Relaxed structures: La2AgAl7

In La2AgAl7, every Ag atom was replaced by Cu, Cd or Au. Each began in the structure of La2AgAl7, and the atoms and the lattice relaxed within its symmetry.

La2AgAl7 (P4mm), relaxed in LDA (GPAW):
{"group": "P4mm", "cell": {"a": 4.284, "c": 10.997}, "sites": [["Ag", "1a", 0, 0, 0.6225], ["Al", "1a", 0, 0, 0.3968], ["Al", "1b", 0.5, 0.5, 0.118], ["Al", "1b", 0.5, 0.5, 0.8893], ["Al", "2c", 0, 0.5, 0.2548], ["Al", "2c", 0, 0.5, 0.7493], ["La", "1a", 0, 0, 0.0024], ["La", "1b", 0.5, 0.5, 0.4951]]}

La2AgAl7 (P4mm), relaxed in r2SCAN+rVV10 (VASP):
{"group": "P4mm", "cell": {"a": 4.344, "c": 11.1}, "sites": [["Ag", "1a", 0, 0, 0.6222], ["Al", "1a", 0, 0, 0.3941], ["Al", "1b", 0.5, 0.5, 0.1189], ["Al", "1b", 0.5, 0.5, 0.8894], ["Al", "2c", 0, 0.5, 0.254], ["Al", "2c", 0, 0.5, 0.7509], ["La", "1a", 0, 0, 0.0034], ["La", "1b", 0.5, 0.5, 0.4944]]}

La2AgAl7 (P4mm), relaxed in HISS (our DFT code):
{"group": "P4mm", "cell": {"a": 4.34, "c": 11.169}, "sites": [["Ag", "1a", 0, 0, 0.6214], ["Al", "1a", 0, 0, 0.3935], ["Al", "1b", 0.5, 0.5, 0.1184], ["Al", "1b", 0.5, 0.5, 0.8906], ["Al", "2c", 0, 0.5, 0.2535], ["Al", "2c", 0, 0.5, 0.7521], ["La", "1a", 0, 0, 0.0039], ["La", "1b", 0.5, 0.5, 0.4935]]}

La2AgAl7 (P4mm), relaxed in vdW-DF-C09 (SIESTA):
{"group": "P4mm", "cell": {"a": 4.327, "c": 11.184}, "sites": [["Ag", "1a", 0, 0, 0.6208], ["Al", "1a", 0, 0, 0.396], ["Al", "1b", 0.5, 0.5, 0.1173], ["Al", "1b", 0.5, 0.5, 0.8898], ["Al", "2c", 0, 0.5, 0.2547], ["Al", "2c", 0, 0.5, 0.7499], ["La", "1a", 0, 0, 0.003], ["La", "1b", 0.5, 0.5, 0.4963]]}

La2CuAl7 (P4mm), relaxed in LDA (GPAW):
{"group": "P4mm", "cell": {"a": 4.239, "c": 10.83}, "sites": [["Al", "1a", 0, 0, 0.408], ["Al", "1b", 0.5, 0.5, 0.117], ["Al", "1b", 0.5, 0.5, 0.8844], ["Al", "2c", 0, 0.5, 0.2588], ["Al", "2c", 0, 0.5, 0.739], ["Cu", "1a", 0, 0, 0.6264], ["La", "1a", 0, 0, 0.9991], ["La", "1b", 0.5, 0.5, 0.5019]]}

La2CuAl7 (P4mm), relaxed in r2SCAN+rVV10 (VASP):
{"group": "P4mm", "cell": {"a": 4.303, "c": 10.903}, "sites": [["Al", "1a", 0, 0, 0.4054], ["Al", "1b", 0.5, 0.5, 0.1181], ["Al", "1b", 0.5, 0.5, 0.8843], ["Al", "2c", 0, 0.5, 0.258], ["Al", "2c", 0, 0.5, 0.7405], ["Cu", "1a", 0, 0, 0.6265], ["La", "1a", 0, 0, 0.9989], ["La", "1b", 0.5, 0.5, 0.5022]]}

La2CuAl7 (P4mm), relaxed in HISS (our DFT code):
{"group": "P4mm", "cell": {"a": 4.303, "c": 10.966}, "sites": [["Al", "1a", 0, 0, 0.4043], ["Al", "1b", 0.5, 0.5, 0.1176], ["Al", "1b", 0.5, 0.5, 0.8852], ["Al", "2c", 0, 0.5, 0.2574], ["Al", "2c", 0, 0.5, 0.7418], ["Cu", "1a", 0, 0, 0.6255], ["La", "1a", 0, 0, 0.9997], ["La", "1b", 0.5, 0.5, 0.5018]]}

La2CuAl7 (P4mm), relaxed in HSE06 (our DFT code):
{"group": "P4mm", "cell": {"a": 4.309, "c": 10.979}, "sites": [["Al", "1a", 0, 0, 0.4049], ["Al", "1b", 0.5, 0.5, 0.1175], ["Al", "1b", 0.5, 0.5, 0.8851], ["Al", "2c", 0, 0.5, 0.2576], ["Al", "2c", 0, 0.5, 0.7414], ["Cu", "1a", 0, 0, 0.6257], ["La", "1a", 0, 0, 0.9997], ["La", "1b", 0.5, 0.5, 0.5017]]}

La2CdAl7 (P4mm), relaxed in PBEsol (our DFT code):
{"group": "P4mm", "cell": {"a": 4.358, "c": 11.142}, "sites": [["Al", "1a", 0, 0, 0.3862], ["Al", "1b", 0.5, 0.5, 0.1187], ["Al", "1b", 0.5, 0.5, 0.8916], ["Al", "2c", 0, 0.5, 0.2523], ["Al", "2c", 0, 0.5, 0.7575], ["Cd", "1a", 0, 0, 0.617], ["La", "1a", 0, 0, 0.0048], ["La", "1b", 0.5, 0.5, 0.4945]]}

La2CdAl7 (P4mm), relaxed in LDA (GPAW):
{"group": "P4mm", "cell": {"a": 4.325, "c": 11.031}, "sites": [["Al", "1a", 0, 0, 0.3867], ["Al", "1b", 0.5, 0.5, 0.1187], ["Al", "1b", 0.5, 0.5, 0.891], ["Al", "2c", 0, 0.5, 0.2525], ["Al", "2c", 0, 0.5, 0.7567], ["Cd", "1a", 0, 0, 0.6174], ["La", "1a", 0, 0, 0.0048], ["La", "1b", 0.5, 0.5, 0.4954]]}

La2CdAl7 (P4mm), relaxed in r2SCAN+rVV10 (VASP):
{"group": "P4mm", "cell": {"a": 4.396, "c": 11.11}, "sites": [["Al", "1a", 0, 0, 0.3839], ["Al", "1b", 0.5, 0.5, 0.1199], ["Al", "1b", 0.5, 0.5, 0.891], ["Al", "2c", 0, 0.5, 0.2518], ["Al", "2c", 0, 0.5, 0.7584], ["Cd", "1a", 0, 0, 0.6176], ["La", "1a", 0, 0, 0.0054], ["La", "1b", 0.5, 0.5, 0.4942]]}

La2CdAl7 (P4mm), relaxed in HISS (our DFT code):
{"group": "P4mm", "cell": {"a": 4.395, "c": 11.155}, "sites": [["Al", "1a", 0, 0, 0.384], ["Al", "1b", 0.5, 0.5, 0.1195], ["Al", "1b", 0.5, 0.5, 0.8917], ["Al", "2c", 0, 0.5, 0.2514], ["Al", "2c", 0, 0.5, 0.7592], ["Cd", "1a", 0, 0, 0.6174], ["La", "1a", 0, 0, 0.0049], ["La", "1b", 0.5, 0.5, 0.4939]]}

La2CdAl7 (P4mm), relaxed in HSE06 (our DFT code):
{"group": "P4mm", "cell": {"a": 4.403, "c": 11.166}, "sites": [["Al", "1a", 0, 0, 0.384], ["Al", "1b", 0.5, 0.5, 0.1195], ["Al", "1b", 0.5, 0.5, 0.8916], ["Al", "2c", 0, 0.5, 0.2514], ["Al", "2c", 0, 0.5, 0.7591], ["Cd", "1a", 0, 0, 0.6173], ["La", "1a", 0, 0, 0.0049], ["La", "1b", 0.5, 0.5, 0.4939]]}

La2AuAl7 (P4mm), relaxed in LDA (GPAW):
{"group": "P4mm", "cell": {"a": 4.298, "c": 10.91}, "sites": [["Al", "1a", 0, 0, 0.3982], ["Al", "1b", 0.5, 0.5, 0.1187], ["Al", "1b", 0.5, 0.5, 0.8887], ["Al", "2c", 0, 0.5, 0.2555], ["Al", "2c", 0, 0.5, 0.7476], ["Au", "1a", 0, 0, 0.624], ["La", "1a", 0, 0, 0.0005], ["La", "1b", 0.5, 0.5, 0.496]]}

La2AuAl7 (P4mm), relaxed in r2SCAN+rVV10 (VASP):
{"group": "P4mm", "cell": {"a": 4.356, "c": 10.981}, "sites": [["Al", "1a", 0, 0, 0.3971], ["Al", "1b", 0.5, 0.5, 0.1198], ["Al", "1b", 0.5, 0.5, 0.8883], ["Al", "2c", 0, 0.5, 0.2553], ["Al", "2c", 0, 0.5, 0.7478], ["Au", "1a", 0, 0, 0.6244], ["La", "1a", 0, 0, 0.0006], ["La", "1b", 0.5, 0.5, 0.4959]]}

La2AuAl7 (P4mm), relaxed in HISS (our DFT code):
{"group": "P4mm", "cell": {"a": 4.357, "c": 11.007}, "sites": [["Al", "1a", 0, 0, 0.3976], ["Al", "1b", 0.5, 0.5, 0.1195], ["Al", "1b", 0.5, 0.5, 0.8889], ["Al", "2c", 0, 0.5, 0.2551], ["Al", "2c", 0, 0.5, 0.7478], ["Au", "1a", 0, 0, 0.6245], ["La", "1a", 0, 0, 0], ["La", "1b", 0.5, 0.5, 0.4961]]}

La2AuAl7 (P4mm), relaxed in vdW-DF-C09 (SIESTA):
{"group": "P4mm", "cell": {"a": 4.334, "c": 11.111}, "sites": [["Al", "1a", 0, 0, 0.3975], ["Al", "1b", 0.5, 0.5, 0.1178], ["Al", "1b", 0.5, 0.5, 0.889], ["Al", "2c", 0, 0.5, 0.2555], ["Al", "2c", 0, 0.5, 0.7479], ["Au", "1a", 0, 0, 0.6219], ["La", "1a", 0, 0, 0.0017], ["La", "1b", 0.5, 0.5, 0.4977]]}
